Relaxed structures: Cu3NbS2Te2

In Cu3NbS2Te2, one Te atom in 8 was replaced by Cl, I or Bi. All runs used one cell of 32 atoms, in which the atoms and the lattice relaxed.

Cu3NbS2Te2 (Cmm2), relaxed in SG4 (VASP):
{"group": "Cmm2", "cell": {"a": 7.84, "b": 8.152, "c": 5.61}, "sites": [["Cu", "2a", 0, 0, 0.9985], ["Cu", "4c", 0.25, 0.25, 0.464], ["Nb", "2a", 0, 0, 0.486], ["S", "4e", 0, 0.2295, 0.2453], ["Te", "4d", 0.2232, 0.5, 0.7519]]}

Cu3NbS2Te2 (Cmm2), relaxed in r2SCAN+D3(BJ) (our DFT code):
{"group": "Cmm2", "cell": {"a": 7.902, "b": 8.182, "c": 5.627}, "sites": [["Cu", "2a", 0, 0, 0.9975], ["Cu", "4c", 0.25, 0.25, 0.464], ["Nb", "2a", 0, 0, 0.4858], ["S", "4e", 0, 0.2296, 0.246], ["Te", "4d", 0.2253, 0.5, 0.7518]]}

Cl substituting for Te in Cu3NbS2Te2 (Cmm2), 1 in 8, spin-polarized, relaxed in r2SCAN (our DFT code):
32
Lattice="-7.9348 0 5.7224 7.9067 0 5.6832 -0.0141 8.3183 5.7028" pbc="T T T"
Cu -0.012 0 0.07
S 0.006 1.877 1.456
Nb -0.017 0 2.812
Te 5.835 0 4.248
Te 1.794 4.195 4.247
Te -2.237 0 4.262
Te 2.147 0 4.321
Te -1.782 4.133 4.299
Cl -5.98 0 4.478
Cu -0.07 0 5.714
Cu -3.957 4.072 5.704
S -0.064 1.854 7.102
S 3.961 2.327 7.056
S -3.96 5.991 7.075
S -3.961 2.243 7.175
S 3.96 6.076 7.156
S -0.008 6.441 7.159
Cu 1.884 2.442 7.99
Cu -5.946 2.069 8.415
Cu -1.972 2.098 8.397
Cu 5.917 2.077 8.351
Cu -2.003 6.242 8.371
Cu 1.974 6.249 8.396
Nb -3.95 4.148 8.486
Nb 3.971 4.17 8.467
Nb 0.159 0 8.55
Te 1.78 4.124 9.95
Te -1.796 4.185 10.002
Cu -3.971 4.246 11.407
S -0.078 6.465 12.805
Cu 1.87 5.876 13.693
Cu -1.986 6.22 14.099

Cl substituting for Te in Cu3NbS2Te2 (Cmm2), 1 in 8, spin-polarized, relaxed in PBEsol (our DFT code):
32
Lattice="-7.8009 0 5.6083 7.808 0 5.6182 0.0035 8.167 5.6132" pbc="T T T"
Cu 0.019 0 0.045
S 0.025 1.872 1.401
Nb -0.001 0 2.76
Te -2.22 0 4.199
Te 5.729 0 4.23
Te -1.713 4.057 4.244
Te 1.745 4.123 4.227
Cl -5.856 0 4.326
Te 2.16 0 4.269
Cu -0.06 0 5.612
Cu -3.887 4.009 5.616
S 3.927 2.245 6.949
S -3.877 5.922 6.944
S -0.05 1.847 6.963
S -3.875 2.18 7.039
S 3.93 5.987 7.044
S 0.028 6.295 7.014
Cu 1.879 2.344 7.919
Cu 5.862 2.039 8.222
Cu -1.942 6.128 8.217
Cu -5.837 2.043 8.262
Cu -1.916 2.048 8.263
Cu 1.968 6.124 8.267
Nb 0.158 0 8.394
Nb -3.869 4.08 8.355
Nb 3.936 4.087 8.36
Te 1.748 4.044 9.84
Te -1.71 4.11 9.858
Cu -3.884 4.158 11.229
S -0.046 6.32 12.576
Cu 1.882 5.823 13.532
Cu -1.912 6.119 13.876

Cl substituting for Te in Cu3NbS2Te2 (Cmm2), 1 in 8, spin-polarized, relaxed in r2SCAN+D3(BJ) (our DFT code):
32
Lattice="-7.8608 0 5.6388 7.8614 0 5.6396 0.0003 8.1799 5.6392" pbc="T T T"
Cu 0.029 0 0.051
S 0.024 1.876 1.42
Nb -0.006 0 2.779
Te -2.235 0 4.217
Te 5.801 0 4.248
Te 1.77 4.145 4.238
Te 2.152 0 4.296
Te -1.746 4.062 4.263
Cl -5.88 0 4.387
Cu -0.075 0 5.637
Cu -3.919 4.002 5.636
S -0.058 1.852 6.994
S 3.949 2.252 6.976
S -3.913 5.928 6.975
S -3.915 2.179 7.083
S 3.946 6.001 7.083
S 0.024 6.304 7.059
Cu 1.885 2.37 7.919
Cu -5.886 2.046 8.314
Cu 5.896 2.04 8.256
Cu -1.939 2.058 8.298
Cu -1.965 6.14 8.255
Cu 1.975 6.134 8.314
Nb 0.184 0 8.443
Nb -3.902 4.088 8.393
Nb 3.959 4.092 8.393
Te 1.77 4.035 9.877
Te -1.746 4.118 9.902
Cu -3.918 4.178 11.275
S -0.058 6.327 12.634
Cu 1.885 5.81 13.558
Cu -1.939 6.121 13.937

I substituting for Te in Cu3NbS2Te2 (Cmm2), 1 in 8, spin-polarized, relaxed in r2SCAN (our DFT code):
32
Lattice="-8.0014 0 5.678 7.9999 0 5.6756 -0.0008 8.3062 5.6768" pbc="T T T"
S 0 1.885 1.405
Nb 0.014 0 2.754
Te 2.189 0 4.246
Te 1.827 4.14 4.248
I -5.73 0 4.297
Te -2.15 0 4.261
Te 5.747 0 4.26
Te -1.813 4.15 4.255
Cu 0.027 0 5.67
Cu 7.864 0 5.708
Cu -3.992 4.138 5.663
S -0.014 1.877 7.116
S -3.993 2.269 7.093
S 4.009 2.282 7.076
S -3.992 6.024 7.077
S 4.008 6.038 7.091
S -0.001 6.422 7.082
Cu 1.976 2.222 8.193
Cu -5.995 2.073 8.303
Cu -2.02 2.057 8.346
Cu 6.008 2.076 8.316
Cu -1.993 6.23 8.317
Cu 2.006 6.233 8.302
Nb -3.986 4.149 8.438
Nb 4.014 4.157 8.436
Nb -0.002 0 8.481
Te -1.813 4.156 9.932
Te 1.826 4.166 9.925
Cu -3.993 4.168 11.34
S -0.015 6.429 12.793
Cu 1.975 6.084 13.87
Cu -2.02 6.249 14.023

I substituting for Te in Cu3NbS2Te2 (Cmm2), 1 in 8, spin-polarized, relaxed in PBEsol (our DFT code) (doubtful):
32
Lattice="-7.8617 0 5.5832 7.8727 0 5.5985 0.0055 8.1696 5.5908" pbc="T T T"
S 0.004 1.878 1.373
Nb 0.014 0 2.731
I -5.639 0 4.239
Te -2.164 0 4.211
Te 2.199 0 4.203
Te 5.669 0 4.209
Te -1.744 4.076 4.209
Te 1.76 4.078 4.212
Cu 0.017 0 5.589
Cu 7.796 0 5.622
Cu -3.924 4.071 5.58
S -3.92 5.956 6.948
S -0.008 1.866 6.968
S -3.918 2.206 6.967
S 3.947 2.214 6.956
S 3.95 5.963 6.975
S 0.01 6.292 6.964
Cu 1.942 2.162 8.083
Cu -5.887 2.044 8.174
Cu -1.959 2.045 8.198
Cu 5.91 2.038 8.189
Cu -1.957 6.132 8.182
Cu 1.98 6.126 8.182
Nb 0.014 0 8.337
Nb -3.914 4.085 8.315
Nb 3.953 4.085 8.322
Te -1.738 4.094 9.8
Te 1.766 4.091 9.803
Cu -3.919 4.098 11.171
S -0.002 6.303 12.558
Cu 1.947 6.007 13.674
Cu -1.954 6.125 13.789

I substituting for Te in Cu3NbS2Te2 (Cmm2), 1 in 8, spin-polarized, relaxed in r2SCAN+D3(BJ) (our DFT code):
32
Lattice="-7.948 0 5.5964 7.9578 0 5.61 0.0049 8.1897 5.6032" pbc="T T T"
S 0.006 1.882 1.364
Nb 0.02 0 2.718
I -5.659 0 4.227
Te -2.141 0 4.224
Te 2.194 0 4.209
Te 5.687 0 4.231
Te -1.783 4.092 4.212
Te 1.803 4.085 4.217
Cu 0.034 0 5.603
Cu 7.832 0 5.624
S -0.008 1.872 7.018
S -3.963 2.215 6.981
S 3.992 2.218 6.977
S -3.961 5.971 6.971
S 3.99 5.975 6.988
S 0.011 6.307 6.967
Cu 1.975 2.165 8.104
Cu -5.953 2.047 8.181
Cu -2.004 2.025 8.226
Cu 5.982 2.045 8.203
Cu -1.971 6.145 8.196
Cu 2 6.142 8.188
Nb -3.955 4.095 8.33
Nb 3.998 4.095 8.336
Nb -0.005 0 8.392
Te -1.778 4.097 9.815
Te 1.808 4.105 9.82
Cu -3.959 4.103 11.187
Cu 3.994 4.086 11.194
S -0.003 6.318 12.621
Cu 1.98 6.025 13.708
Cu -1.999 6.164 13.829

Bi substituting for Te in Cu3NbS2Te2 (Cmm2), 1 in 8, relaxed in r2SCAN (our DFT code):
32
Lattice="-8.0109 0 5.7192 7.9961 0 5.6987 -0.0074 8.2196 5.7089" pbc="T T T"
S -0.006 1.87 1.426
Nb -0.011 0 2.783
Te -2.185 0 4.276
Te 2.157 0 4.294
Te 5.791 0 4.279
Te -1.827 4.106 4.276
Te 1.833 4.169 4.267
Bi -5.75 0 4.388
Cu -0.021 0 5.705
Cu 7.967 0 5.69
Cu -3.997 4.089 5.699
S -0.033 1.868 7.126
S -4.018 2.236 7.146
S 4.007 2.243 7.098
S -3.997 5.977 7.108
S 3.985 5.984 7.136
S -0.013 6.349 7.135
Cu 2 2.047 8.283
Cu 5.997 2.053 8.344
Cu -2.027 2.046 8.366
Cu -6.018 2.065 8.377
Cu -2.006 6.167 8.354
Cu 1.985 6.155 8.367
Nb -0.027 0 8.503
Nb -4.002 4.12 8.482
Nb 4.002 4.1 8.472
Te -1.835 4.114 9.985
Te 1.826 4.05 9.976
Cu -4.004 4.131 11.408
S -0.04 6.352 12.835
Cu 1.992 6.173 13.992
Cu -2.034 6.173 14.075

Bi substituting for Te in Cu3NbS2Te2 (Cmm2), 1 in 8, relaxed in PBEsol (our DFT code):
32
Lattice="-7.8782 0 5.6355 7.8655 0 5.6178 -0.0064 8.1139 5.6267" pbc="T T T"
S -0.007 1.864 1.389
Nb -0.009 0 2.75
Te -2.182 0 4.236
Te 2.159 0 4.246
Te 5.667 0 4.224
Te -1.764 4.06 4.228
Te 1.77 4.102 4.22
Bi -5.617 0 4.345
Cu -0.016 0 5.627
Cu 7.822 0 5.622
Cu -3.931 4.046 5.621
S -0.027 1.863 7.002
S -3.95 2.188 7.016
S 3.939 2.193 6.988
S -3.933 5.921 6.997
S 3.921 5.926 7.008
S -0.013 6.25 7.016
Cu -5.915 2.035 8.248
Cu -1.988 2.019 8.234
Cu 1.965 2.023 8.174
Cu 5.899 2.027 8.228
Cu -1.973 6.087 8.237
Cu 1.956 6.079 8.239
Nb -0.018 0 8.378
Nb -3.937 4.061 8.362
Nb 3.935 4.053 8.353
Te 1.763 4.012 9.847
Te -1.771 4.054 9.854
Cu -3.937 4.068 11.248
S -0.034 6.251 12.629
Cu 1.958 6.091 13.801
Cu -1.995 6.095 13.861

Bi substituting for Te in Cu3NbS2Te2 (Cmm2), 1 in 8, relaxed in SG4 (VASP):
32
Lattice="-7.891 0 5.6346 7.8761 0 5.6138 -0.0075 8.0674 5.6242" pbc="T T T"
S -0.004 1.862 1.39
Nb -0.008 0 2.752
Te -2.185 0 4.235
Te 5.67 0 4.233
Te -1.767 4.032 4.229
Te 1.772 4.098 4.221
Te 2.161 0 4.253
Bi -5.627 0 4.355
Cu -0.019 0 5.627
Cu 7.833 0 5.618
Cu -3.936 4.014 5.616
S -0.034 1.86 7.002
S -3.961 2.167 7.02
S 3.949 2.173 6.973
S -3.935 5.894 6.983
S 3.923 5.9 7.01
S -0.012 6.205 7.014
Cu 1.972 2.003 8.15
Cu -5.928 2.029 8.249
Cu -1.997 2.007 8.232
Cu 5.907 2.013 8.213
Cu 1.956 6.039 8.239
Cu -1.976 6.054 8.223
Nb -0.027 0 8.381
Nb -3.943 4.044 8.361
Nb 3.94 4.023 8.35
Te 1.765 3.97 9.845
Te -1.774 4.035 9.854
Cu -3.944 4.053 11.241
S -0.041 6.208 12.626
Cu 1.964 6.065 13.774
Cu -2.005 6.06 13.856

Bi substituting for Te in Cu3NbS2Te2 (Cmm2), 1 in 8, relaxed in r2SCAN+D3(BJ) (our DFT code):
32
Lattice="-7.9654 0 5.6588 7.9464 0 5.6325 -0.0095 8.0812 5.6456" pbc="T T T"
S -0.004 1.869 1.398
Nb -0.01 0 2.759
Te -2.186 0 4.245
Te 1.807 4.117 4.238
Te 2.158 0 4.269
Te 5.737 0 4.256
Te -1.802 4.033 4.251
Bi -5.704 0 4.362
Cu -0.023 0 5.642
Cu 7.921 0 5.622
Cu -3.974 4.014 5.635
S -0.042 1.866 7.034
S 3.985 2.176 6.996
S -3.971 5.906 7.009
S 3.956 5.911 7.049
S -0.014 6.212 7.043
S -3.999 2.17 7.062
Cu 1.988 2.003 8.165
Cu 5.961 2.018 8.237
Cu -5.987 2.037 8.284
Cu -2.02 2.012 8.272
Cu 1.968 6.044 8.271
Cu -1.995 6.063 8.25
Nb -0.039 0 8.417
Nb 3.977 4.024 8.384
Nb -3.979 4.057 8.397
Te -1.812 4.048 9.897
Te 1.797 3.964 9.883
Cu -3.984 4.067 11.281
S -0.051 6.216 12.679
Cu 1.979 6.078 13.811
Cu -2.03 6.069 13.918
